Relaxed structures from a DFT study of C at the coincidence interface of Al(111) with Al2-terminated α-Al2O3(0001)

They can include metastable forms and reference structures, such as a clean host or a free molecule. Learned potentials proposed many of the starting structures, and made any amorphous part.

A slab (Al112O48), relaxed in r2SCAN with the first 32 atoms held:
160
Lattice="8.4746 4.8928 0 -8.4746 4.8928 0 0 0 36.12" pbc="T T F"
O -1.29 0.753 14.397
O -5.527 3.199 14.397
O -2.948 3.176 14.397
O 2.947 3.199 14.397
O -0.02 3.4 14.397
O -7.185 5.623 14.397
O -1.29 5.645 14.397
O 1.29 5.623 14.397
O -4.257 5.846 14.397
O 4.218 5.846 14.397
O -2.948 8.069 14.397
O -0.02 8.293 14.397
Al 1.406 2.443 15.181
Al -2.832 4.889 15.181
Al 5.643 4.889 15.181
Al 1.406 7.336 15.181
Al 4.231 2.443 15.699
Al -0.007 4.889 15.699
Al 8.468 4.889 15.699
Al 4.231 7.336 15.699
Al 1.406 2.443 17.78
Al -2.832 4.889 17.78
Al 5.643 4.889 17.78
Al 1.406 7.336 17.78
Al -1.419 2.443 18.053
Al -5.656 4.889 18.053
Al 2.818 4.889 18.053
Al -1.419 7.336 18.053
Al 4.231 2.443 18.189
Al -0.007 4.889 18.189
Al 8.468 4.889 18.189
Al 4.231 7.336 18.189
Al -2.77 5.998 5.907
Al 2.762 6.825 5.907
Al -3.65 3.528 6.006
Al 0.21 5.994 5.964
Al -1.483 2.491 7.441
Al 2.877 4.809 7.351
Al -5.644 4.875 7.39
Al -1.446 7.471 7.428
O -2.872 6.46 7.923
O 0.037 6.494 7.884
O -0.025 1.619 7.951
O -4.15 3.99 7.959
O 4.276 3.979 8.025
O -7.106 4.115 8.008
O 1.37 4.104 8
O 7.101 4.184 8.019
O -5.615 6.54 7.968
O 2.846 6.602 7.971
O -1.342 4.131 8.09
O 5.578 6.546 8.097
Al 1.397 2.439 8.742
Al 5.635 4.889 8.817
Al 1.41 7.381 8.824
Al -2.783 4.879 8.89
Al -0.006 0.049 9.037
Al 4.195 2.44 9.076
Al 0.031 4.853 9.122
Al 4.247 7.308 9.152
O 1.383 0.948 10.099
O 0.12 3.206 10.136
O 2.712 3.17 10.113
O 5.635 3.366 10.111
O -4.119 5.645 10.095
O 4.331 5.646 10.137
O 6.951 5.627 10.147
O -1.509 5.653 10.121
O 1.393 5.843 10.097
O 0.12 8.08 10.093
O 2.735 8.08 10.115
O -2.85 3.401 10.16
Al -1.411 2.436 10.881
Al -5.665 4.902 10.862
Al 2.811 4.873 10.867
Al -1.411 7.348 10.876
Al 1.404 2.441 11.37
Al -2.831 4.891 11.439
Al 5.647 4.888 11.401
Al 1.405 7.334 11.403
O -2.708 1.689 12.275
O -0.12 1.708 12.27
O -1.425 3.94 12.276
O -6.947 4.136 12.256
O 1.536 4.139 12.258
O 4.117 4.148 12.267
O -4.363 4.156 12.273
O -5.666 6.377 12.254
O 2.804 6.384 12.266
O -2.709 6.578 12.274
O -0.119 6.598 12.267
O -1.425 8.82 12.265
Al 4.226 2.443 12.998
Al 0 4.889 13.002
Al 8.468 4.893 12.995
Al 4.229 7.335 13.002
Al -1.419 2.442 13.537
Al -5.658 4.889 13.531
Al 2.82 4.89 13.53
Al -1.419 7.334 13.538
Al 2.796 1.625 20.374
Al 0.007 1.657 20.373
Al -4.23 4.103 20.374
Al -1.442 4.072 20.374
Al 1.427 4.059 20.378
Al 4.244 4.103 20.373
Al 7.033 4.072 20.374
Al -2.81 6.505 20.378
Al 0.007 6.55 20.373
Al 2.796 6.518 20.374
Al 5.665 6.505 20.378
Al 1.427 8.952 20.378
Al -1.414 0.819 22.699
Al -5.651 3.266 22.699
Al -2.832 3.251 22.697
Al -0.015 3.262 22.697
Al 2.823 3.266 22.699
Al -7.069 5.697 22.697
Al -4.252 5.709 22.697
Al -1.414 5.712 22.699
Al 1.406 5.697 22.697
Al 4.223 5.709 22.697
Al -2.832 8.143 22.697
Al -0.015 8.155 22.697
Al -1.418 2.445 25.02
Al 1.407 2.445 25.034
Al 4.231 2.444 25.028
Al -5.656 4.892 25.019
Al -2.83 4.891 25.034
Al -0.007 4.891 25.028
Al 2.819 4.892 25.019
Al 5.644 4.891 25.034
Al 8.468 4.891 25.028
Al -1.418 7.338 25.019
Al 1.407 7.337 25.034
Al 4.231 7.337 25.028
Al -2.827 1.634 27.342
Al -0.009 1.63 27.341
Al -7.065 4.08 27.342
Al -4.247 4.077 27.341
Al -1.416 4.072 27.342
Al 1.41 4.08 27.342
Al 4.228 4.077 27.341
Al -5.653 6.519 27.342
Al -2.827 6.527 27.342
Al -0.009 6.523 27.341
Al 2.821 6.519 27.342
Al -1.416 8.965 27.342
Al 1.405 0.817 29.686
Al -2.832 3.264 29.686
Al -0.002 3.261 29.681
Al 2.82 3.257 29.688
Al 5.643 3.264 29.686
Al -4.239 5.708 29.681
Al -1.417 5.704 29.688
Al 1.405 5.71 29.686
Al 4.236 5.708 29.681
Al 7.057 5.704 29.688
Al -0.001 8.154 29.681
Al 2.82 8.15 29.688

A slab (Al111CO48), relaxed in r2SCAN with the first 32 atoms held:
160
Lattice="8.4746 4.8928 0 -8.4746 4.8928 0 0 0 36.12" pbc="T T F"
O -1.29 0.753 14.397
O -5.527 3.199 14.397
O -2.948 3.176 14.397
O 2.947 3.199 14.397
O -0.02 3.4 14.397
O -7.185 5.623 14.397
O -1.29 5.645 14.397
O 1.29 5.623 14.397
O -4.257 5.846 14.397
O 4.218 5.846 14.397
O -2.948 8.069 14.397
O -0.02 8.293 14.397
Al 1.406 2.443 15.181
Al -2.832 4.889 15.181
Al 5.643 4.889 15.181
Al 1.406 7.336 15.181
Al 4.231 2.443 15.699
Al -0.007 4.889 15.699
Al 8.468 4.889 15.699
Al 4.231 7.336 15.699
Al 1.406 2.443 17.78
Al -2.832 4.889 17.78
Al 5.643 4.889 17.78
Al 1.406 7.336 17.78
Al -1.419 2.443 18.053
Al -5.656 4.889 18.053
Al 2.818 4.889 18.053
Al -1.419 7.336 18.053
Al 4.231 2.443 18.189
Al -0.007 4.889 18.189
Al 8.468 4.889 18.189
Al 4.231 7.336 18.189
Al 4.212 2.455 6.498
Al -0.025 4.901 6.5
Al 8.45 4.902 6.499
Al 4.213 7.348 6.499
Al -1.424 2.44 7.133
Al -5.662 4.887 7.133
Al 2.813 4.887 7.133
Al -1.424 7.333 7.133
O 0.004 1.503 7.984
O 2.918 1.702 7.978
O -4.233 3.95 7.984
O 4.241 3.95 7.984
O -1.319 4.149 7.978
O 1.289 4.127 7.982
O 7.156 4.148 7.978
O 0.004 6.396 7.984
O -2.948 6.574 7.982
O 2.918 6.595 7.978
O 5.526 6.574 7.982
O 1.289 9.02 7.982
Al 1.404 2.445 8.762
Al -2.833 4.891 8.762
Al 5.642 4.891 8.762
Al 1.404 7.337 8.762
Al 4.231 2.443 9.244
Al -0.006 4.89 9.245
Al 8.469 4.89 9.244
Al 4.231 7.336 9.244
O 1.402 0.949 10.12
O 0.113 3.195 10.12
O 2.702 3.187 10.12
O -2.836 3.395 10.12
O 5.639 3.395 10.12
O -4.125 5.641 10.12
O -1.535 5.633 10.12
O 4.35 5.641 10.12
O 6.939 5.633 10.12
O 1.402 5.841 10.12
O 0.113 8.087 10.12
O 2.702 8.079 10.12
Al -1.419 2.443 10.89
Al -5.657 4.889 10.89
Al 2.818 4.889 10.89
Al -1.419 7.336 10.89
Al 1.406 2.443 11.405
Al -2.832 4.889 11.405
Al 5.643 4.889 11.405
Al 1.406 7.336 11.406
O -2.709 1.692 12.26
O -0.124 1.702 12.26
O -1.425 3.935 12.261
O -6.946 4.138 12.261
O -4.362 4.148 12.261
O 1.529 4.138 12.261
O 4.113 4.148 12.26
O -5.662 6.382 12.261
O 2.813 6.382 12.261
O -2.709 6.585 12.261
O -0.124 6.594 12.261
O -1.425 8.828 12.261
Al 4.231 2.443 13.021
Al -0.007 4.889 13.022
Al 8.468 4.89 13.021
Al 4.231 7.335 13.021
Al -1.419 2.443 13.551
Al -5.657 4.889 13.551
Al 2.818 4.889 13.551
Al -1.419 7.336 13.55
Al 2.79 1.627 20.369
Al 0.004 1.655 20.376
Al -4.232 4.108 20.373
Al -1.445 4.077 20.373
Al 1.421 4.06 20.374
Al 4.246 4.098 20.375
Al 7.032 4.073 20.374
Al -2.811 6.505 20.376
Al 0.009 6.549 20.374
Al 2.793 6.521 20.378
Al 5.664 6.498 20.379
Al 1.425 8.95 20.373
Al -1.405 0.819 22.697
Al 1.404 0.81 22.691
Al -5.644 3.264 22.699
Al -2.826 3.255 22.679
Al -0.018 3.262 22.71
Al 2.827 3.272 22.699
Al 5.646 3.27 22.707
Al -4.253 5.718 22.686
Al -1.407 5.723 22.692
Al 1.406 5.7 22.697
Al 4.228 5.707 22.69
Al -0.01 8.162 22.696
Al -1.432 2.436 25.021
Al 1.4 2.45 25.028
Al 4.243 2.452 25.016
Al -5.666 4.897 24.986
Al -2.814 4.91 24.982
Al -0.001 4.898 25.031
Al 2.823 4.893 25.009
Al 1.419 7.346 25.025
Al 4.256 7.324 24.998
Al -1.407 7.358 25.02
Al 5.657 4.917 25.056
Al 0.001 9.783 25.053
Al -4.237 4.141 27.216
Al 4.227 4.049 27.321
Al -1.412 4.088 27.325
Al 1.424 4.092 27.335
Al -5.667 6.512 27.309
Al -2.808 6.528 27.303
Al 0.01 6.539 27.337
Al 2.837 6.54 27.317
Al -0.03 1.637 27.35
Al 7.059 4.104 27.375
Al 1.419 8.961 27.375
Al -2.875 1.717 27.65
Al 0.081 3.326 29.62
Al -4.257 5.635 29.61
Al 1.329 0.789 29.685
C -3.026 1.782 29.707
Al -4.543 3.014 29.666
Al 2.775 3.077 29.678
Al -1.308 5.649 29.654
Al 1.554 5.842 29.665
Al -2.758 7.915 29.701
Al 0.007 8.146 29.685
Al 4.177 5.215 29.81
Al 7.097 5.677 29.787

A slab (Al112O48), relaxed in r2SCAN with the first 32 atoms held:
160
Lattice="8.4746 4.8928 0 -8.4746 4.8928 0 0 0 36.12" pbc="T T F"
O -1.29 0.753 14.397
O -5.527 3.199 14.397
O -2.948 3.176 14.397
O 2.947 3.199 14.397
O -0.02 3.4 14.397
O -7.185 5.623 14.397
O -1.29 5.645 14.397
O 1.29 5.623 14.397
O -4.257 5.846 14.397
O 4.218 5.846 14.397
O -2.948 8.069 14.397
O -0.02 8.293 14.397
Al 1.406 2.443 15.181
Al -2.832 4.889 15.181
Al 5.643 4.889 15.181
Al 1.406 7.336 15.181
Al 4.231 2.443 15.699
Al -0.007 4.889 15.699
Al 8.468 4.889 15.699
Al 4.231 7.336 15.699
Al 1.406 2.443 17.78
Al -2.832 4.889 17.78
Al 5.643 4.889 17.78
Al 1.406 7.336 17.78
Al -1.419 2.443 18.053
Al -5.656 4.889 18.053
Al 2.818 4.889 18.053
Al -1.419 7.336 18.053
Al 4.231 2.443 18.189
Al -0.007 4.889 18.189
Al 8.468 4.889 18.189
Al 4.231 7.336 18.189
Al 4.176 7.349 5.841
Al 4.253 2.461 6.564
Al -0.041 4.91 6.564
Al -0.025 9.759 6.567
Al -1.544 2.434 7.149
Al 2.867 4.996 7.15
Al -1.419 7.332 7.146
Al -5.594 4.786 7.155
O -0.006 1.493 7.924
O 2.931 1.695 7.917
O 1.287 4.139 7.92
O 4.245 3.947 7.959
O 7.165 4.137 7.989
O -1.319 4.153 7.958
O -0.008 6.392 7.995
O -2.944 6.586 7.991
O 1.284 9.017 7.959
O -4.228 4.011 8.062
O 5.579 6.538 8.061
O 2.865 6.571 8.055
Al 1.404 2.443 8.702
Al -2.83 4.896 8.785
Al 5.646 4.885 8.784
Al 1.399 7.336 8.785
Al 4.232 7.336 9.123
Al 4.229 2.443 9.262
Al -0.005 4.888 9.262
Al 8.469 4.892 9.263
O 1.409 0.952 10.093
O 0.112 3.187 10.092
O 2.696 3.191 10.091
O -2.826 3.407 10.126
O 5.64 3.392 10.12
O -1.533 5.636 10.121
O 4.356 5.626 10.124
O 6.963 5.618 10.146
O -4.124 5.669 10.145
O 1.379 5.828 10.144
O 0.11 8.088 10.121
O 2.687 8.081 10.125
Al -1.428 2.443 10.877
Al -5.652 4.882 10.878
Al 2.822 4.896 10.877
Al -1.419 7.336 10.898
Al 1.406 2.443 11.383
Al -2.833 4.883 11.409
Al 5.638 4.894 11.409
Al 1.412 7.338 11.409
O -2.707 1.694 12.264
O -0.119 1.705 12.255
O -1.419 3.937 12.262
O -6.95 4.143 12.262
O -4.364 4.149 12.264
O 1.529 4.133 12.255
O 4.112 4.142 12.261
O -5.667 6.384 12.256
O 2.813 6.379 12.264
O -2.705 6.583 12.266
O -0.124 6.598 12.266
O -1.428 8.826 12.266
Al -0.002 4.889 13.017
Al 8.465 4.893 13.017
Al -4.246 7.332 13.017
Al 4.231 7.336 13.014
Al -1.417 2.445 13.542
Al -5.659 4.89 13.542
Al 2.819 4.887 13.542
Al -1.419 7.335 13.55
Al 2.796 1.624 20.375
Al 0.008 1.655 20.375
Al -4.229 4.101 20.375
Al -1.441 4.07 20.375
Al 1.427 4.057 20.379
Al 4.245 4.101 20.375
Al 7.033 4.07 20.375
Al -2.81 6.503 20.379
Al 0.008 6.548 20.375
Al 2.796 6.517 20.375
Al 5.665 6.503 20.379
Al 1.428 8.95 20.379
Al -1.413 0.817 22.7
Al -2.831 3.248 22.698
Al -5.651 3.263 22.7
Al -0.014 3.259 22.698
Al 2.824 3.263 22.7
Al -7.068 5.694 22.698
Al -4.251 5.706 22.698
Al -1.414 5.709 22.7
Al 1.407 5.694 22.698
Al 4.223 5.706 22.698
Al -2.831 8.14 22.698
Al -0.014 8.152 22.698
Al -1.417 2.442 25.021
Al 1.408 2.441 25.034
Al -5.655 4.888 25.021
Al -2.829 4.888 25.034
Al -0.006 4.887 25.029
Al 2.82 4.888 25.021
Al 5.645 4.887 25.034
Al -4.243 7.334 25.029
Al -1.417 7.335 25.021
Al 1.408 7.334 25.034
Al 4.231 7.334 25.029
Al -0.006 9.78 25.029
Al -0.009 1.626 27.343
Al -4.246 4.073 27.343
Al -1.415 4.068 27.344
Al 1.411 4.076 27.343
Al 4.229 4.073 27.343
Al -5.653 6.515 27.344
Al -2.826 6.523 27.343
Al -0.009 6.519 27.343
Al 2.822 6.515 27.344
Al 5.648 6.523 27.343
Al -1.415 8.961 27.344
Al 1.411 8.969 27.343
Al 1.406 0.813 29.687
Al -2.831 3.259 29.688
Al -0.001 3.257 29.682
Al 2.821 3.253 29.689
Al 5.643 3.259 29.687
Al -4.238 5.703 29.682
Al -1.417 5.7 29.689
Al 1.406 5.706 29.687
Al 4.236 5.703 29.682
Al 7.058 5.699 29.689
Al -0.001 8.15 29.682
Al 2.821 8.146 29.689

A slab (Al112CO48), relaxed in r2SCAN with the first 32 atoms held:
161
Lattice="8.4746 4.8928 0 -8.4746 4.8928 0 0 0 36.12" pbc="T T F"
O -1.29 0.753 14.397
O -5.527 3.199 14.397
O -2.948 3.176 14.397
O 2.947 3.199 14.397
O -0.02 3.4 14.397
O -7.185 5.623 14.397
O -1.29 5.645 14.397
O 1.29 5.623 14.397
O -4.257 5.846 14.397
O 4.218 5.846 14.397
O -2.948 8.069 14.397
O -0.02 8.293 14.397
Al 1.406 2.443 15.181
Al -2.832 4.889 15.181
Al 5.643 4.889 15.181
Al 1.406 7.336 15.181
Al 4.231 2.443 15.699
Al -0.007 4.889 15.699
Al 8.468 4.889 15.699
Al 4.231 7.336 15.699
Al 1.406 2.443 17.78
Al -2.832 4.889 17.78
Al 5.643 4.889 17.78
Al 1.406 7.336 17.78
Al -1.419 2.443 18.053
Al -5.656 4.889 18.053
Al 2.818 4.889 18.053
Al -1.419 7.336 18.053
Al 4.231 2.443 18.189
Al -0.007 4.889 18.189
Al 8.468 4.889 18.189
Al 4.231 7.336 18.189
Al 4.213 2.455 6.502
Al -0.025 4.901 6.499
Al 8.451 4.902 6.499
Al 4.213 7.348 6.498
Al -1.424 2.44 7.134
Al -5.661 4.886 7.133
Al 2.813 4.886 7.134
Al -1.424 7.333 7.134
O 0.004 1.503 7.983
O 2.919 1.702 7.977
O -4.233 3.949 7.984
O 4.242 3.949 7.984
O -1.319 4.149 7.977
O 1.289 4.127 7.982
O 7.156 4.149 7.977
O 0.004 6.396 7.984
O -2.949 6.574 7.982
O 2.918 6.595 7.977
O 5.526 6.573 7.982
O 1.289 9.02 7.981
Al 1.404 2.444 8.762
Al -2.833 4.891 8.762
Al 5.642 4.891 8.762
Al 1.405 7.337 8.762
Al 4.231 2.443 9.245
Al -0.006 4.89 9.244
Al 8.468 4.89 9.244
Al 4.231 7.336 9.244
O 1.402 0.949 10.119
O 0.113 3.194 10.12
O 2.702 3.187 10.119
O -2.835 3.395 10.12
O 5.639 3.395 10.12
O -4.125 5.641 10.12
O -1.535 5.633 10.119
O 4.35 5.641 10.119
O 6.939 5.633 10.119
O 1.402 5.842 10.12
O 0.113 8.088 10.119
O 2.702 8.079 10.119
Al -1.419 2.443 10.89
Al -5.657 4.889 10.89
Al 2.818 4.889 10.89
Al -1.419 7.336 10.89
Al 1.406 2.443 11.405
Al -2.831 4.889 11.405
Al 5.643 4.889 11.405
Al 1.406 7.336 11.405
O -2.709 1.692 12.26
O -0.124 1.702 12.26
O -1.425 3.935 12.261
O -6.946 4.138 12.26
O -4.362 4.148 12.26
O 1.528 4.139 12.26
O 4.113 4.148 12.26
O -5.662 6.382 12.261
O 2.813 6.382 12.261
O -2.709 6.585 12.261
O -0.124 6.594 12.26
O -1.425 8.828 12.261
Al 4.23 2.443 13.021
Al -0.007 4.889 13.021
Al 8.468 4.89 13.021
Al 4.231 7.336 13.021
Al -1.419 2.443 13.55
Al -5.657 4.889 13.55
Al 2.818 4.89 13.551
Al -1.419 7.335 13.551
Al 2.786 1.625 20.377
Al 0.004 1.652 20.381
Al -4.236 4.098 20.372
Al -1.448 4.071 20.376
Al 1.423 4.054 20.377
Al 4.239 4.098 20.374
Al 7.028 4.065 20.373
Al -2.818 6.496 20.375
Al 0.001 6.545 20.373
Al 2.793 6.518 20.371
Al 5.657 6.496 20.378
Al 1.418 8.95 20.381
Al -2.834 3.248 22.698
Al -5.659 3.267 22.695
Al -0.021 3.26 22.691
Al 2.806 3.258 22.707
Al -7.073 5.696 22.703
Al -4.265 5.706 22.69
Al -1.42 5.711 22.693
Al 1.404 5.699 22.686
Al 4.216 5.704 22.69
Al 7.057 5.709 22.695
Al -2.838 8.134 22.692
Al -0.023 8.162 22.703
Al -0.013 0.014 25.049
Al -1.411 2.434 25.011
Al 4.21 2.436 25.024
Al -5.673 4.893 25.043
Al -2.847 4.886 25.013
Al -0.001 4.902 25.001
Al 2.813 4.887 25.006
Al 5.629 4.867 25.001
Al -1.424 7.334 25.009
Al 4.215 7.343 25.008
Al 1.397 7.351 25.032
Al 1.382 2.43 25.058
Al 4.203 4.045 27.337
Al -4.237 4.062 27.342
Al -1.406 4.145 27.263
Al 1.414 4.096 27.327
Al -2.857 6.508 27.317
Al -0.003 6.544 27.34
Al 2.808 6.538 27.315
Al 5.583 6.466 27.262
Al -1.437 8.935 27.323
Al 2.76 1.616 27.379
Al -7.096 4.123 27.38
Al -0.153 1.703 27.6
Al -2.437 3.027 29.573
Al -1.432 5.651 29.647
Al 4.261 5.731 29.638
C -0.483 1.894 29.713
Al 2.932 3.245 29.701
Al -5.599 3.312 29.689
Al -4.26 5.609 29.685
Al 1.563 5.853 29.719
Al -2.883 7.925 29.715
Al 0.05 8.046 29.702
Al 1.304 0.864 29.785
Al 0.287 3.633 29.798
Al 6.872 5.25 29.799

A slab (Al111CO48), relaxed in r2SCAN with the first 32 atoms held:
160
Lattice="8.4746 4.8928 0 -8.4746 4.8928 0 0 0 36.12" pbc="T T F"
O -1.29 0.753 14.397
O -5.527 3.199 14.397
O -2.948 3.176 14.397
O 2.947 3.199 14.397
O -0.02 3.4 14.397
O -7.185 5.623 14.397
O -1.29 5.645 14.397
O 1.29 5.623 14.397
O -4.257 5.846 14.397
O 4.218 5.846 14.397
O -2.948 8.069 14.397
O -0.02 8.293 14.397
Al 1.406 2.443 15.181
Al -2.832 4.889 15.181
Al 5.643 4.889 15.181
Al 1.406 7.336 15.181
Al 4.231 2.443 15.699
Al -0.007 4.889 15.699
Al 8.468 4.889 15.699
Al 4.231 7.336 15.699
Al 1.406 2.443 17.78
Al -2.832 4.889 17.78
Al 5.643 4.889 17.78
Al 1.406 7.336 17.78
Al -1.419 2.443 18.053
Al -5.656 4.889 18.053
Al 2.818 4.889 18.053
Al -1.419 7.336 18.053
Al 4.231 2.443 18.189
Al -0.007 4.889 18.189
Al 8.468 4.889 18.189
Al 4.231 7.336 18.189
Al 4.212 2.458 6.501
Al -0.025 4.902 6.5
Al 8.45 4.903 6.499
Al 4.214 7.35 6.499
Al -1.424 2.441 7.135
Al -5.661 4.887 7.134
Al 2.812 4.887 7.135
Al -1.425 7.334 7.135
O 0.004 1.503 7.984
O 2.918 1.703 7.978
O -4.233 3.95 7.984
O 4.241 3.95 7.985
O -1.319 4.149 7.978
O 1.289 4.127 7.983
O 7.155 4.149 7.978
O 0.004 6.396 7.984
O -2.948 6.574 7.984
O 2.918 6.595 7.978
O 5.526 6.574 7.983
O 1.289 9.02 7.982
Al 1.404 2.445 8.763
Al -2.833 4.891 8.763
Al 5.642 4.891 8.763
Al 1.404 7.338 8.762
Al 4.231 2.443 9.245
Al -0.006 4.89 9.245
Al 8.468 4.89 9.244
Al 4.231 7.336 9.244
O 1.402 0.949 10.12
O 0.113 3.194 10.12
O 2.702 3.187 10.12
O -2.836 3.395 10.12
O 5.639 3.395 10.121
O -4.125 5.641 10.12
O -1.535 5.633 10.12
O 4.35 5.641 10.12
O 6.939 5.633 10.12
O 1.402 5.842 10.12
O 0.112 8.087 10.12
O 2.702 8.079 10.12
Al -1.419 2.443 10.891
Al -5.657 4.889 10.89
Al 2.818 4.889 10.891
Al -1.419 7.336 10.89
Al 1.406 2.443 11.405
Al -2.832 4.889 11.406
Al 5.643 4.889 11.405
Al 1.406 7.336 11.405
O -2.709 1.692 12.261
O -0.124 1.702 12.261
O -1.425 3.935 12.261
O -6.946 4.138 12.261
O -4.362 4.148 12.261
O 1.528 4.139 12.26
O 4.113 4.148 12.261
O -5.662 6.382 12.261
O 2.813 6.382 12.261
O -2.709 6.585 12.261
O -0.124 6.594 12.261
O -1.425 8.828 12.261
Al 4.23 2.443 13.021
Al -0.007 4.889 13.022
Al 8.468 4.89 13.022
Al 4.231 7.336 13.021
Al -1.419 2.443 13.551
Al -5.657 4.889 13.551
Al 2.818 4.889 13.551
Al -1.419 7.336 13.551
Al 0.01 1.644 20.375
Al 1.428 4.045 20.37
Al -4.234 4.093 20.378
Al -1.443 4.068 20.377
Al 4.239 4.092 20.373
Al 7.029 4.058 20.37
Al -5.677 6.503 20.377
Al -2.814 6.482 20.372
Al -0.003 6.531 20.378
Al 2.786 6.512 20.371
Al 5.659 6.497 20.387
Al 1.414 8.941 20.375
Al -2.83 3.247 22.707
Al 2.833 3.243 22.676
Al -0.003 3.254 22.689
Al -7.051 5.678 22.697
Al -4.242 5.683 22.738
Al -1.424 5.686 22.734
Al 1.385 5.675 22.699
Al 4.21 5.695 22.686
Al 7.073 5.701 22.687
Al -2.831 8.101 22.676
Al -0.03 8.132 22.679
Al 2.812 8.149 22.692
Al 5.647 4.816 24.919
Al -4.272 2.472 24.979
Al -1.393 2.467 24.971
Al 1.44 2.451 25.009
Al 2.801 4.864 24.97
Al -1.425 7.3 25.049
Al 1.37 7.342 25.005
Al 0.007 9.758 24.979
Al -5.632 4.878 25.079
Al -0.026 4.875 25.088
Al -4.236 7.301 25.062
Al -2.831 4.84 25.216
Al 5.643 6.408 27.045
Al 0.063 1.593 27.188
Al 2.745 6.484 27.186
Al 4.198 4.108 27.303
Al 7.085 4.105 27.299
Al -7.023 4.057 27.378
Al 1.354 4.057 27.382
Al -5.627 6.51 27.404
Al -2.833 6.519 27.438
Al -0.045 6.513 27.4
Al -4.213 3.972 27.711
Al -1.449 3.968 27.715
C -2.834 2.726 28.624
Al -1.47 1.435 29.47
Al 4.28 6.334 29.476
Al 1.238 1.283 29.695
Al 2.893 3.57 29.677
Al 5.638 3.834 29.678
Al 1.568 6.175 29.693
Al -0.084 8.47 29.668
Al -4.237 6.061 29.821
Al -1.43 6.06 29.828
Al -5.883 3.814 29.95
Al 0.216 3.818 29.954

A slab (Al111O48), relaxed in r2SCAN with the first 32 atoms held:
159
Lattice="8.4746 4.8928 0 -8.4746 4.8928 0 0 0 36.12" pbc="T T F"
O -1.29 0.753 14.397
O -5.527 3.199 14.397
O -2.948 3.176 14.397
O 2.947 3.199 14.397
O -0.02 3.4 14.397
O -7.185 5.623 14.397
O -1.29 5.645 14.397
O 1.29 5.623 14.397
O -4.257 5.846 14.397
O 4.218 5.846 14.397
O -2.948 8.069 14.397
O -0.02 8.293 14.397
Al 1.406 2.443 15.181
Al -2.832 4.889 15.181
Al 5.643 4.889 15.181
Al 1.406 7.336 15.181
Al 4.231 2.443 15.699
Al -0.007 4.889 15.699
Al 8.468 4.889 15.699
Al 4.231 7.336 15.699
Al 1.406 2.443 17.78
Al -2.832 4.889 17.78
Al 5.643 4.889 17.78
Al 1.406 7.336 17.78
Al -1.419 2.443 18.053
Al -5.656 4.889 18.053
Al 2.818 4.889 18.053
Al -1.419 7.336 18.053
Al 4.231 2.443 18.189
Al -0.007 4.889 18.189
Al 8.468 4.889 18.189
Al 4.231 7.336 18.189
Al 4.213 2.456 6.5
Al -0.024 4.902 6.5
Al 8.45 4.902 6.5
Al 4.213 7.349 6.5
Al -1.424 2.44 7.134
Al -5.662 4.887 7.134
Al 2.813 4.887 7.134
Al -1.424 7.333 7.134
O 0.004 1.503 7.984
O 2.918 1.702 7.978
O -4.234 3.95 7.984
O 4.241 3.95 7.984
O -1.319 4.149 7.977
O 1.289 4.127 7.983
O 7.156 4.149 7.978
O 0.004 6.396 7.984
O -2.948 6.573 7.983
O 2.918 6.595 7.978
O 5.526 6.574 7.983
O 1.289 9.02 7.983
Al 1.404 2.444 8.762
Al -2.833 4.891 8.762
Al 5.642 4.891 8.762
Al 1.404 7.337 8.762
Al 4.231 2.443 9.245
Al -0.006 4.89 9.245
Al 8.469 4.89 9.245
Al 4.231 7.336 9.245
O 1.402 0.949 10.12
O 0.112 3.195 10.12
O 2.702 3.186 10.12
O -2.836 3.395 10.12
O 5.639 3.395 10.12
O -4.125 5.641 10.12
O -1.535 5.633 10.12
O 4.35 5.641 10.12
O 6.939 5.633 10.12
O 1.402 5.841 10.12
O 0.112 8.087 10.12
O 2.702 8.079 10.12
Al -1.419 2.443 10.89
Al -5.657 4.889 10.891
Al 2.818 4.889 10.89
Al -1.419 7.336 10.89
Al 1.406 2.443 11.405
Al -2.832 4.889 11.405
Al 5.643 4.889 11.405
Al 1.406 7.336 11.405
O -2.709 1.692 12.261
O -0.124 1.702 12.26
O -1.425 3.935 12.261
O -6.946 4.138 12.261
O -4.361 4.148 12.261
O 1.528 4.138 12.26
O 4.113 4.148 12.26
O -5.662 6.382 12.261
O 2.813 6.382 12.261
O -2.709 6.585 12.261
O -0.124 6.594 12.261
O -1.425 8.828 12.261
Al 4.23 2.443 13.021
Al -0.007 4.889 13.021
Al 8.468 4.89 13.022
Al 4.23 7.336 13.021
Al -1.419 2.443 13.551
Al -5.657 4.89 13.551
Al 2.818 4.889 13.551
Al -1.419 7.336 13.55
Al 2.793 1.622 20.373
Al 0.006 1.652 20.374
Al -4.232 4.101 20.377
Al -1.441 4.07 20.376
Al 1.424 4.058 20.378
Al 4.241 4.099 20.373
Al 7.031 4.069 20.375
Al -2.812 6.5 20.381
Al 0.005 6.546 20.375
Al 2.796 6.517 20.377
Al 5.662 6.502 20.382
Al 1.424 8.95 20.377
Al -2.833 3.248 22.692
Al -5.653 3.264 22.704
Al -0.014 3.255 22.701
Al 2.821 3.259 22.696
Al -7.065 5.694 22.7
Al -4.254 5.709 22.7
Al -1.418 5.712 22.704
Al 1.4 5.691 22.696
Al 4.224 5.702 22.702
Al 7.062 5.704 22.702
Al -2.832 8.146 22.699
Al -0.017 8.154 22.694
Al -1.423 2.439 25.007
Al 1.409 2.436 25.031
Al 4.229 2.445 25.026
Al -5.647 4.879 25.033
Al -2.834 4.886 25.023
Al -0.018 4.88 25.038
Al 2.812 4.885 25.02
Al 5.641 4.9 25.045
Al -1.422 7.338 25.014
Al 1.403 7.33 25.032
Al 4.228 7.331 25.015
Al -0.005 9.776 25.026
Al -0.015 1.621 27.325
Al 1.398 4.059 27.341
Al 4.218 4.074 27.34
Al -5.652 6.512 27.341
Al -2.836 6.517 27.326
Al -0.027 6.515 27.343
Al 2.817 6.512 27.331
Al -1.418 8.965 27.339
Al 1.406 8.955 27.34
Al -2.837 1.651 27.358
Al -4.229 4.057 27.358
Al -1.448 4.053 27.361
Al -0.017 3.254 29.649
Al 1.378 0.816 29.675
Al 2.813 3.247 29.679
Al -4.246 5.687 29.655
Al -1.433 5.681 29.663
Al 1.416 5.708 29.676
Al 4.238 5.701 29.654
Al 7.037 5.693 29.653
Al -2.842 8.124 29.674
Al -0.013 8.14 29.677
Al 2.819 8.146 29.655
